Relaxed structures from a DFT study of Co substituting for Si at the (011) twin boundary in C54 TiSi2

They can include metastable forms and reference structures, such as a clean host or a free molecule. Learned potentials proposed many of the starting structures, and made any amorphous part.

A slab (1 Co, 127 Si and 64 Ti atoms, net moment 0.5 μB), relaxed in r2SCAN with the first 40 atoms held:
192
Lattice="9.5577 5.9227 0 -9.5577 5.9227 0 0 0 36.36" pbc="T T F"
Si 0.636 0.672 14.702
Si -5.349 3.63 14.705
Si -0.57 3.63 14.705
Si 4.209 3.63 14.705
Si -4.143 6.595 14.702
Si 0.636 6.595 14.702
Si 5.415 6.595 14.702
Si -0.57 9.553 14.705
Si -2.964 2.669 15.547
Si 1.815 2.669 15.547
Si -6.527 5.633 15.548
Si -1.748 5.633 15.548
Si 3.031 5.633 15.548
Si 7.81 5.633 15.548
Si -2.964 8.592 15.547
Si 1.815 8.592 15.547
Ti -0.604 1.732 16.701
Ti -4.108 4.691 16.7
Ti 0.671 4.692 16.7
Ti 5.45 4.691 16.7
Ti -5.383 7.656 16.701
Ti -0.604 7.655 16.701
Ti 4.175 7.655 16.701
Ti 0.671 10.614 16.7
Si -2.963 2.673 17.856
Si 1.816 2.673 17.856
Si -6.526 5.635 17.856
Si -1.747 5.635 17.856
Si 3.032 5.635 17.856
Si 7.811 5.635 17.856
Si -2.963 8.596 17.856
Si 1.816 8.596 17.856
Si 0.637 0.671 18.694
Si -5.348 3.632 18.695
Si -0.569 3.632 18.695
Si 4.21 3.632 18.695
Si -4.142 6.594 18.694
Si 0.637 6.594 18.694
Si 5.416 6.594 18.694
Si -0.569 9.555 18.695
Si -0.213 3.077 6.498
Si 4.565 3.078 6.498
Si -0.213 9 6.498
Si 4.565 9 6.498
Si -5.43 5.34 6.906
Si -0.651 5.34 6.906
Si 4.128 5.341 6.905
Si -0.651 11.263 6.905
Ti -2.95 4.286 7.746
Ti 1.829 4.286 7.746
Ti 6.607 4.286 7.746
Ti 1.829 10.208 7.746
Ti -1.768 1.413 7.801
Ti -6.546 7.336 7.801
Ti -1.767 7.336 7.801
Ti 3.011 7.336 7.801
Si -8.889 6.335 8.734
Si -4.11 6.335 8.734
Si 0.668 6.335 8.734
Si 5.447 6.335 8.734
Si -5.333 3.397 8.818
Si -0.554 3.397 8.818
Si 4.225 3.397 8.818
Si -0.554 9.319 8.818
Si -2.967 2.441 9.727
Si 1.812 2.441 9.727
Si -6.502 5.354 9.726
Si -1.723 5.354 9.726
Si 3.056 5.354 9.726
Si 7.835 5.354 9.726
Si -2.967 8.363 9.727
Si 1.812 8.363 9.727
Ti -0.564 1.477 10.703
Ti -4.131 4.471 10.728
Ti 0.648 4.471 10.728
Ti 5.427 4.471 10.728
Ti -5.343 7.4 10.703
Ti -0.564 7.4 10.703
Ti 4.215 7.4 10.703
Ti 0.648 10.394 10.728
Si -1.753 3.527 11.686
Si 3.026 3.527 11.686
Si -7.726 6.507 11.668
Si -2.947 6.507 11.668
Si 1.831 6.507 11.668
Si 6.611 6.507 11.668
Si -1.752 9.45 11.686
Si 3.026 9.45 11.686
Si 0.621 2.517 12.719
Si -5.333 5.48 12.723
Si -0.554 5.48 12.723
Si 4.225 5.481 12.723
Si -4.157 8.44 12.718
Si 0.622 8.441 12.719
Si 5.4 8.44 12.719
Si -0.554 11.403 12.723
Ti -1.749 1.593 13.671
Ti -2.965 4.553 13.672
Ti 1.814 4.554 13.672
Ti 6.593 4.554 13.672
Ti -6.528 7.516 13.67
Ti -1.749 7.516 13.671
Ti 3.03 7.516 13.671
Ti 1.814 10.477 13.672
Ti -1.745 1.595 19.73
Ti -2.966 4.555 19.727
Ti 1.813 4.556 19.73
Ti 6.592 4.557 19.727
Ti -6.523 7.519 19.729
Ti -1.745 7.517 19.727
Ti 3.034 7.517 19.73
Ti 1.812 10.478 19.728
Si 0.624 2.529 20.683
Si -5.335 5.487 20.678
Si -0.557 5.488 20.683
Si 4.226 5.488 20.683
Si 0.622 8.449 20.684
Si 5.402 8.448 20.681
Si -4.156 8.454 20.685
Si -0.556 11.41 20.682
Si -1.757 3.535 21.723
Si 3.022 3.544 21.731
Si -7.737 6.497 21.72
Si -2.96 6.494 21.718
Si 1.824 6.501 21.728
Si 6.601 6.501 21.727
Si -1.757 9.464 21.724
Si 3.024 9.462 21.723
Ti -0.564 1.492 22.675
Ti -4.151 4.451 22.67
Ti 0.627 4.461 22.682
Ti 5.404 4.464 22.69
Ti -5.346 7.418 22.675
Ti -0.563 7.423 22.686
Ti 4.219 7.424 22.682
Ti 0.632 10.381 22.678
Si -2.951 2.425 23.648
Si 1.814 2.419 23.634
Si -6.536 5.375 23.633
Si -1.758 5.371 23.631
Si 7.802 5.388 23.643
Si -2.965 8.342 23.622
Si 1.832 8.344 23.643
Si 3.019 5.393 23.651
Si 0.628 0.452 24.666
Si -5.327 3.439 24.685
Si -0.562 3.423 24.684
Si 4.212 3.435 24.683
Si -4.154 6.361 24.653
Si 0.643 6.379 24.674
Si 5.401 6.393 24.689
Si -0.554 9.351 24.674
Ti 6.595 4.355 25.635
Ti -6.534 7.317 25.619
Ti -1.731 7.309 25.586
Ti 1.833 10.265 25.647
Ti -1.766 1.407 25.664
Ti 1.821 4.339 25.66
Ti -2.946 4.356 25.662
Ti 3.037 7.349 25.667
Si -4.129 8.196 26.539
Si 0.643 2.294 26.623
Si -5.34 5.311 26.65
Si -0.561 5.283 26.631
Si -0.584 11.224 26.611
Si 4.224 5.306 26.667
Si 0.651 8.246 26.669
Si 5.419 8.269 26.653
Si 1.828 6.244 27.54
Si -7.744 6.254 27.546
Si -2.906 6.293 27.496
Si -1.689 9.188 27.534
Si 3.038 3.268 27.619
Si -1.741 3.317 27.693
Si 6.561 6.264 27.694
Si 3.041 9.275 27.678
Ti 5.501 4.078 28.523
Ti -0.572 1.224 28.618
Ti 0.654 4.216 28.552
Ti -4.082 4.372 28.634
Ti -0.575 7.113 28.64
Ti -5.314 7.194 28.582
Ti 4.156 7.245 28.608
Ti 0.517 10.224 28.634
Si -2.989 2.076 29.422
Si 1.793 2.215 29.476
Si 1.668 8.231 29.456
Si 7.675 5.14 29.582
Co -2.336 8.826 29.636
Si -7.225 5.843 29.802
Si -2.984 6.628 29.826
Si 2.056 5.995 29.874

A slab (128 Si and 64 Ti atoms), relaxed in r2SCAN with the first 40 atoms held:
192
Lattice="9.5577 5.9227 0 -9.5577 5.9227 0 0 0 36.36" pbc="T T F"
Si 0.636 0.672 14.702
Si -5.349 3.63 14.705
Si -0.57 3.63 14.705
Si 4.209 3.63 14.705
Si -4.143 6.595 14.702
Si 0.636 6.595 14.702
Si 5.415 6.595 14.702
Si -0.57 9.553 14.705
Si -2.964 2.669 15.547
Si 1.815 2.669 15.547
Si -6.527 5.633 15.548
Si -1.748 5.633 15.548
Si 3.031 5.633 15.548
Si 7.81 5.633 15.548
Si -2.964 8.592 15.547
Si 1.815 8.592 15.547
Ti -0.604 1.732 16.701
Ti -4.108 4.691 16.7
Ti 0.671 4.692 16.7
Ti 5.45 4.691 16.7
Ti -5.383 7.656 16.701
Ti -0.604 7.655 16.701
Ti 4.175 7.655 16.701
Ti 0.671 10.614 16.7
Si -2.963 2.673 17.856
Si 1.816 2.673 17.856
Si -6.526 5.635 17.856
Si -1.747 5.635 17.856
Si 3.032 5.635 17.856
Si 7.811 5.635 17.856
Si -2.963 8.596 17.856
Si 1.816 8.596 17.856
Si 0.637 0.671 18.694
Si -5.348 3.632 18.695
Si -0.569 3.632 18.695
Si 4.21 3.632 18.695
Si -4.142 6.594 18.694
Si 0.637 6.594 18.694
Si 5.416 6.594 18.694
Si -0.569 9.555 18.695
Si -0.215 3.079 6.498
Si 4.564 3.079 6.498
Si -0.215 9.002 6.498
Si 4.564 9.002 6.498
Si -5.43 5.342 6.905
Si -0.651 5.341 6.905
Si 4.127 5.341 6.905
Si -0.651 11.264 6.905
Ti -2.951 4.286 7.746
Ti 1.828 4.286 7.746
Ti 6.607 4.287 7.746
Ti 1.828 10.209 7.746
Ti -1.768 1.414 7.801
Ti -6.547 7.337 7.801
Ti -1.768 7.337 7.801
Ti 3.011 7.337 7.801
Si 0.668 0.413 8.734
Si -4.111 6.335 8.734
Si 0.668 6.335 8.734
Si 5.447 6.335 8.734
Si -5.333 3.398 8.818
Si -0.554 3.397 8.818
Si 4.225 3.397 8.818
Si -0.554 9.32 8.818
Si -2.967 2.441 9.727
Si 1.812 2.441 9.727
Si -6.502 5.355 9.725
Si -1.723 5.355 9.725
Si 3.055 5.355 9.725
Si 7.834 5.355 9.725
Si -2.967 8.364 9.727
Si 1.812 8.364 9.727
Ti -0.564 1.478 10.703
Ti -4.132 4.471 10.728
Ti 0.647 4.471 10.728
Ti 5.426 4.471 10.728
Ti -5.343 7.401 10.703
Ti -0.564 7.4 10.703
Ti 4.214 7.401 10.703
Ti 0.647 10.394 10.728
Si -1.753 3.527 11.686
Si 3.026 3.527 11.686
Si -7.727 6.507 11.668
Si -2.947 6.507 11.668
Si 1.831 6.507 11.668
Si 6.61 6.507 11.668
Si -1.753 9.45 11.686
Si 3.026 9.45 11.686
Si 0.621 2.518 12.719
Si -5.333 5.481 12.723
Si -0.554 5.481 12.723
Si 4.224 5.481 12.723
Si -4.158 8.44 12.719
Si 0.621 8.44 12.719
Si 5.4 8.44 12.719
Si -0.554 11.403 12.723
Ti -1.749 1.593 13.671
Ti -2.965 4.554 13.672
Ti 1.814 4.554 13.672
Ti 6.593 4.554 13.672
Ti -6.528 7.516 13.67
Ti -1.749 7.516 13.671
Ti 3.03 7.516 13.67
Ti 1.814 10.476 13.672
Ti -1.744 1.594 19.729
Ti -2.966 4.556 19.727
Ti 1.813 4.556 19.728
Ti 6.592 4.556 19.727
Ti -6.524 7.518 19.727
Ti -1.744 7.516 19.729
Ti 3.033 7.518 19.727
Ti 1.813 10.478 19.728
Si 0.623 2.528 20.685
Si -5.334 5.49 20.682
Si -0.556 5.487 20.684
Si 4.224 5.49 20.682
Si -4.157 8.45 20.683
Si 0.623 8.451 20.685
Si 5.401 8.45 20.683
Si -0.556 11.41 20.684
Si -1.759 3.538 21.725
Si 3.024 3.54 21.724
Si -7.734 6.501 21.722
Si -2.957 6.498 21.724
Si 1.823 6.501 21.722
Si 6.6 6.498 21.724
Si -1.759 9.46 21.725
Si 3.024 9.463 21.724
Ti -0.564 1.498 22.681
Ti -4.15 4.455 22.678
Ti 0.63 4.462 22.683
Ti 5.408 4.455 22.678
Ti -5.339 7.419 22.683
Ti -0.564 7.42 22.681
Ti 4.218 7.419 22.683
Ti 0.63 10.385 22.684
Si -2.957 2.416 23.637
Si 1.824 2.423 23.634
Si -6.534 5.382 23.636
Si -1.76 5.38 23.645
Si 3.023 5.382 23.636
Si 7.798 5.38 23.644
Si -2.957 8.339 23.638
Si 1.824 8.345 23.634
Si 0.626 0.463 24.671
Si -5.334 3.436 24.68
Si -0.563 3.426 24.68
Si 4.223 3.435 24.68
Si -4.149 6.357 24.67
Si 0.626 6.386 24.672
Si 5.409 6.356 24.669
Si -0.563 9.349 24.681
Ti -1.755 1.403 25.636
Ti 1.819 4.349 25.634
Ti -6.524 7.331 25.631
Ti -1.756 7.325 25.637
Ti 3.033 7.331 25.631
Ti 1.819 10.272 25.634
Ti -2.946 4.334 25.664
Ti 6.611 4.334 25.662
Si -0.576 5.289 26.597
Si -4.139 8.245 26.61
Si 5.418 8.244 26.608
Si -0.576 11.213 26.596
Si 0.646 2.33 26.65
Si -5.355 5.295 26.662
Si 4.202 5.294 26.66
Si 0.645 8.254 26.651
Si -7.734 6.266 27.519
Si 1.821 6.266 27.519
Si 3.022 3.31 27.608
Si -2.987 6.233 27.591
Si 6.57 6.231 27.581
Si 3.02 9.234 27.609
Si -1.743 3.302 27.778
Si -1.746 9.228 27.774
Ti -0.517 1.201 28.632
Ti -4.126 4.178 28.59
Ti 5.43 4.183 28.593
Ti 0.558 4.336 28.608
Ti -0.521 7.127 28.633
Ti -5.389 7.23 28.561
Ti 4.166 7.229 28.558
Ti 0.557 10.261 28.608
Si -2.946 1.852 29.449
Si -2.944 7.791 29.449
Si 1.729 2.352 29.475
Si -1.969 5.192 29.539
Si 7.578 5.209 29.545
Si 1.728 8.275 29.474
Si -7.389 6.018 29.843
Si 2.167 6.017 29.842

A slab (1 Co, 127 Si and 64 Ti atoms, net moment 1.7 μB), relaxed in r2SCAN with the first 40 atoms held:
192
Lattice="9.5577 5.9227 0 -9.5577 5.9227 0 0 0 36.36" pbc="T T F"
Si 0.636 0.672 14.702
Si -5.349 3.63 14.705
Si -0.57 3.63 14.705
Si 4.209 3.63 14.705
Si -4.143 6.595 14.702
Si 0.636 6.595 14.702
Si 5.415 6.595 14.702
Si -0.57 9.553 14.705
Si -2.964 2.669 15.547
Si 1.815 2.669 15.547
Si -6.527 5.633 15.548
Si -1.748 5.633 15.548
Si 3.031 5.633 15.548
Si 7.81 5.633 15.548
Si -2.964 8.592 15.547
Si 1.815 8.592 15.547
Ti -0.604 1.732 16.701
Ti -4.108 4.691 16.7
Ti 0.671 4.692 16.7
Ti 5.45 4.691 16.7
Ti -5.383 7.656 16.701
Ti -0.604 7.655 16.701
Ti 4.175 7.655 16.701
Ti 0.671 10.614 16.7
Si -2.963 2.673 17.856
Si 1.816 2.673 17.856
Si -6.526 5.635 17.856
Si -1.747 5.635 17.856
Si 3.032 5.635 17.856
Si 7.811 5.635 17.856
Si -2.963 8.596 17.856
Si 1.816 8.596 17.856
Si 0.637 0.671 18.694
Si -5.348 3.632 18.695
Si -0.569 3.632 18.695
Si 4.21 3.632 18.695
Si -4.142 6.594 18.694
Si 0.637 6.594 18.694
Si 5.416 6.594 18.694
Si -0.569 9.555 18.695
Si -0.215 3.078 6.498
Si 4.565 3.078 6.499
Si -0.214 9.001 6.498
Si 4.565 9.001 6.498
Si -5.43 5.34 6.906
Si -0.651 5.341 6.906
Si 4.128 5.34 6.906
Si -0.651 11.263 6.906
Ti -2.95 4.286 7.746
Ti 1.828 4.286 7.746
Ti 6.607 4.286 7.746
Ti 1.829 10.208 7.746
Ti -1.768 1.413 7.801
Ti -6.546 7.336 7.801
Ti -1.768 7.336 7.801
Ti 3.011 7.336 7.801
Si -8.889 6.335 8.734
Si -4.11 6.335 8.734
Si 0.668 6.335 8.734
Si 5.447 6.335 8.734
Si -5.332 3.397 8.818
Si -0.554 3.397 8.818
Si 4.225 3.397 8.818
Si -0.554 9.319 8.818
Si -2.967 2.441 9.727
Si 1.812 2.441 9.727
Si -6.502 5.354 9.726
Si -1.723 5.354 9.726
Si 3.056 5.354 9.726
Si 7.835 5.354 9.726
Si -2.967 8.364 9.727
Si 1.812 8.363 9.727
Ti -0.564 1.477 10.703
Ti -4.131 4.471 10.728
Ti 0.648 4.471 10.729
Ti 5.427 4.471 10.728
Ti -5.343 7.4 10.703
Ti -0.564 7.4 10.703
Ti 4.215 7.4 10.703
Ti 0.648 10.394 10.728
Si -1.753 3.527 11.686
Si 3.026 3.527 11.686
Si -7.726 6.507 11.668
Si -2.948 6.507 11.668
Si 1.831 6.507 11.668
Si 6.61 6.507 11.668
Si -1.753 9.45 11.686
Si 3.026 9.45 11.686
Si 0.622 2.517 12.719
Si -5.333 5.48 12.723
Si -0.554 5.48 12.723
Si 4.224 5.48 12.723
Si -4.157 8.44 12.719
Si 0.622 8.44 12.719
Si 5.4 8.44 12.719
Si -0.554 11.403 12.723
Ti -1.749 1.593 13.671
Ti -2.965 4.554 13.672
Ti 1.814 4.554 13.672
Ti 6.593 4.554 13.672
Ti -6.528 7.516 13.671
Ti -1.749 7.516 13.671
Ti 3.03 7.516 13.67
Ti 1.814 10.476 13.672
Ti -1.743 1.593 19.729
Ti -2.967 4.555 19.728
Ti 1.81 4.555 19.725
Ti 6.593 4.556 19.726
Ti -6.525 7.518 19.732
Ti -1.745 7.52 19.731
Ti 3.034 7.518 19.726
Ti 1.813 10.479 19.73
Si 0.619 2.525 20.684
Si -5.333 5.487 20.681
Si -0.56 5.486 20.678
Si 4.223 5.489 20.678
Si 5.401 8.45 20.679
Si -4.153 8.453 20.68
Si 0.625 8.451 20.684
Si -0.549 11.411 20.689
Si -1.755 3.534 21.725
Si 3.025 3.544 21.718
Si -7.738 6.497 21.729
Si -2.958 6.495 21.722
Si 1.818 6.494 21.712
Si 6.603 6.502 21.724
Si -1.754 9.466 21.73
Si 3.024 9.461 21.726
Ti -0.555 1.493 22.701
Ti -4.152 4.459 22.682
Ti 0.621 4.461 22.673
Ti 5.408 4.47 22.679
Ti -5.342 7.424 22.673
Ti -0.566 7.413 22.676
Ti 4.214 7.417 22.672
Ti 0.628 10.383 22.703
Si -2.957 2.423 23.634
Si 1.82 2.433 23.625
Si -6.531 5.383 23.636
Si -1.764 5.376 23.64
Si 3.008 5.388 23.632
Si 7.793 5.378 23.634
Si -2.96 8.336 23.628
Si 1.822 8.312 23.612
Si 0.678 0.465 24.744
Si -5.332 3.43 24.686
Si -0.559 3.437 24.678
Si 4.228 3.455 24.664
Si -4.17 6.379 24.686
Si 0.619 6.373 24.674
Si 5.398 6.39 24.673
Si -0.576 9.355 24.699
Ti -1.764 1.42 25.636
Ti 6.606 4.35 25.64
Ti -1.75 7.305 25.624
Ti 3.011 7.333 25.644
Ti -6.518 7.39 25.607
Ti 1.819 10.164 25.605
Ti -2.967 4.343 25.65
Ti 1.822 4.341 25.658
Si 0.648 2.285 26.604
Si 4.192 5.308 26.624
Si -4.11 8.228 26.589
Si -5.487 5.34 26.651
Si -0.571 5.281 26.674
Si 0.615 8.196 26.672
Si 5.399 8.245 26.668
Si -0.574 11.218 26.66
Co -7.878 6.134 27.239
Si -2.949 6.254 27.52
Si 6.559 6.271 27.522
Si -1.758 3.329 27.633
Si 3.085 3.284 27.623
Si 1.808 6.226 27.559
Si -1.735 9.158 27.595
Si 3.008 9.169 27.697
Ti -0.69 1.285 28.534
Ti 5.419 4.263 28.525
Ti 0.705 4.124 28.552
Ti -4.254 4.329 28.585
Ti -0.584 7.103 28.646
Ti 4.171 7.115 28.631
Ti -5.201 7.228 28.646
Ti 0.54 10.171 28.658
Si 1.786 1.631 29.061
Si -6.747 5.259 29.165
Si -3.116 2.302 29.427
Si 1.702 8.189 29.53
Si -2.939 8.324 29.567
Si 6.949 5.975 29.844
Si 2.018 5.935 29.891
Si -2.753 6.041 29.86

A slab (1 Co, 127 Si and 64 Ti atoms, net moment 0.5 μB), relaxed in r2SCAN with the first 40 atoms held:
192
Lattice="9.5577 5.9227 0 -9.5577 5.9227 0 0 0 36.36" pbc="T T F"
Si 0.636 0.672 14.702
Si -5.349 3.63 14.705
Si -0.57 3.63 14.705
Si 4.209 3.63 14.705
Si -4.143 6.595 14.702
Si 0.636 6.595 14.702
Si 5.415 6.595 14.702
Si -0.57 9.553 14.705
Si -2.964 2.669 15.547
Si 1.815 2.669 15.547
Si -6.527 5.633 15.548
Si -1.748 5.633 15.548
Si 3.031 5.633 15.548
Si 7.81 5.633 15.548
Si -2.964 8.592 15.547
Si 1.815 8.592 15.547
Ti -0.604 1.732 16.701
Ti -4.108 4.691 16.7
Ti 0.671 4.692 16.7
Ti 5.45 4.691 16.7
Ti -5.383 7.656 16.701
Ti -0.604 7.655 16.701
Ti 4.175 7.655 16.701
Ti 0.671 10.614 16.7
Si -2.963 2.673 17.856
Si 1.816 2.673 17.856
Si -6.526 5.635 17.856
Si -1.747 5.635 17.856
Si 3.032 5.635 17.856
Si 7.811 5.635 17.856
Si -2.963 8.596 17.856
Si 1.816 8.596 17.856
Si 0.637 0.671 18.694
Si -5.348 3.632 18.695
Si -0.569 3.632 18.695
Si 4.21 3.632 18.695
Si -4.142 6.594 18.694
Si 0.637 6.594 18.694
Si 5.416 6.594 18.694
Si -0.569 9.555 18.695
Si -0.348 3.026 6.461
Si 4.56 3.105 6.494
Si -5.048 3.154 6.475
Si 0.378 8.431 6.75
Si -0.565 10.776 6.661
Co 0.533 0.921 6.758
Si -0.597 5.302 6.84
Si 4.043 5.348 6.92
Si -5.359 5.431 6.854
Ti 1.786 4.21 7.724
Ti -2.934 4.279 7.722
Ti 2.93 7.407 7.71
Ti 1.882 10.297 7.691
Ti 6.563 4.373 7.782
Ti -6.595 7.327 7.787
Ti -1.732 7.327 7.773
Ti -1.649 1.248 7.853
Si 0.671 6.359 8.647
Si -4.106 6.338 8.741
Si 5.404 6.372 8.72
Si -0.577 9.381 8.745
Si -5.33 3.409 8.803
Si -0.601 3.391 8.829
Si 4.208 3.392 8.814
Si -8.823 6.363 8.89
Si -2.973 2.431 9.694
Si -6.496 5.376 9.736
Si -1.746 5.361 9.718
Si 3.033 5.376 9.678
Si -2.969 8.363 9.701
Si 1.813 8.378 9.731
Si 1.835 2.45 9.784
Si 7.8 5.344 9.808
Ti -0.578 1.483 10.735
Ti -4.134 4.469 10.724
Ti 0.639 4.481 10.717
Ti 5.414 4.472 10.716
Ti -5.332 7.403 10.725
Ti -0.561 7.403 10.682
Ti 4.209 7.413 10.698
Ti 0.636 10.375 10.751
Si -1.764 3.537 11.674
Si 3.034 3.535 11.692
Si -7.721 6.482 11.69
Si -2.947 6.51 11.668
Si 1.829 6.513 11.657
Si 6.591 6.51 11.679
Si -1.758 9.435 11.686
Si 3.023 9.453 11.682
Si 0.629 2.523 12.719
Si -5.331 5.479 12.729
Si -0.555 5.479 12.721
Si 4.225 5.489 12.719
Si -4.152 8.441 12.722
Si 0.617 8.433 12.715
Si 5.397 8.447 12.716
Si -0.564 11.398 12.732
Ti -1.749 1.596 13.668
Ti -2.966 4.556 13.669
Ti 1.814 4.557 13.669
Ti 6.592 4.552 13.674
Ti -6.522 7.518 13.673
Ti -1.746 7.51 13.675
Ti 3.03 7.518 13.668
Ti 1.81 10.473 13.67
Ti -1.745 1.595 19.729
Ti -2.966 4.558 19.727
Ti 1.813 4.556 19.728
Ti 6.591 4.555 19.727
Ti -6.522 7.518 19.73
Ti -1.745 7.518 19.728
Ti 3.034 7.52 19.731
Ti 1.813 10.479 19.73
Si 0.624 2.528 20.681
Si -5.332 5.488 20.682
Si -0.555 5.491 20.683
Si 4.224 5.489 20.682
Si -4.155 8.448 20.682
Si 0.621 8.45 20.682
Si 5.405 8.454 20.683
Si -0.558 11.411 20.679
Si -1.755 3.544 21.723
Si 3.024 3.538 21.727
Si -7.734 6.496 21.722
Si -2.954 6.502 21.725
Si 1.823 6.506 21.729
Si 6.597 6.497 21.721
Si -1.756 9.46 21.725
Si 3.022 9.469 21.729
Ti -0.565 1.495 22.672
Ti -4.155 4.467 22.687
Ti 0.632 4.466 22.68
Ti 5.408 4.451 22.679
Ti -5.34 7.417 22.684
Ti -0.56 7.418 22.685
Ti 4.213 7.422 22.672
Ti 0.627 10.38 22.671
Si -2.965 2.428 23.629
Si 1.827 2.419 23.639
Si -1.755 5.38 23.638
Si 3.027 5.377 23.635
Si 7.804 5.377 23.635
Si -2.953 8.335 23.639
Si 1.822 8.346 23.638
Si -6.548 5.388 23.652
Si 0.638 0.451 24.651
Si -5.356 3.432 24.664
Si -0.539 3.428 24.671
Si 4.226 3.421 24.686
Si -4.158 6.386 24.695
Si 0.636 6.378 24.677
Si 5.397 6.372 24.658
Si -0.553 9.346 24.677
Ti -1.743 1.415 25.598
Ti 1.837 4.331 25.645
Ti 6.602 4.36 25.648
Ti -6.519 7.313 25.646
Ti -1.739 7.324 25.634
Ti 3.015 7.344 25.643
Ti -2.953 4.356 25.655
Ti 1.837 10.301 25.704
Si 0.656 2.293 26.583
Si -0.556 5.298 26.649
Si 4.178 5.288 26.611
Si -4.119 8.245 26.645
Si 5.381 8.224 26.556
Si -0.569 11.242 26.59
Si 0.646 8.26 26.673
Si -5.347 5.32 26.762
Si -2.931 6.244 27.539
Si 1.779 6.243 27.52
Si 6.584 6.313 27.467
Si -1.655 3.313 27.556
Si 3.053 3.278 27.644
Si -1.724 9.25 27.643
Si -7.737 6.332 27.657
Si 3.071 9.258 27.692
Ti -3.95 4.089 28.528
Ti 0.679 4.152 28.535
Ti 4.114 7.156 28.537
Ti -0.602 1.298 28.572
Ti 5.446 4.344 28.571
Ti -0.586 7.181 28.64
Ti 0.555 10.264 28.592
Ti -5.243 7.224 28.694
Si 1.953 2.036 29.493
Si 1.697 8.254 29.486
Si 7.805 4.916 29.61
Si -2.9 8.333 29.568
Si 6.402 6.798 29.75
Si 2.016 5.998 29.848
Si -2.93 6.051 29.879
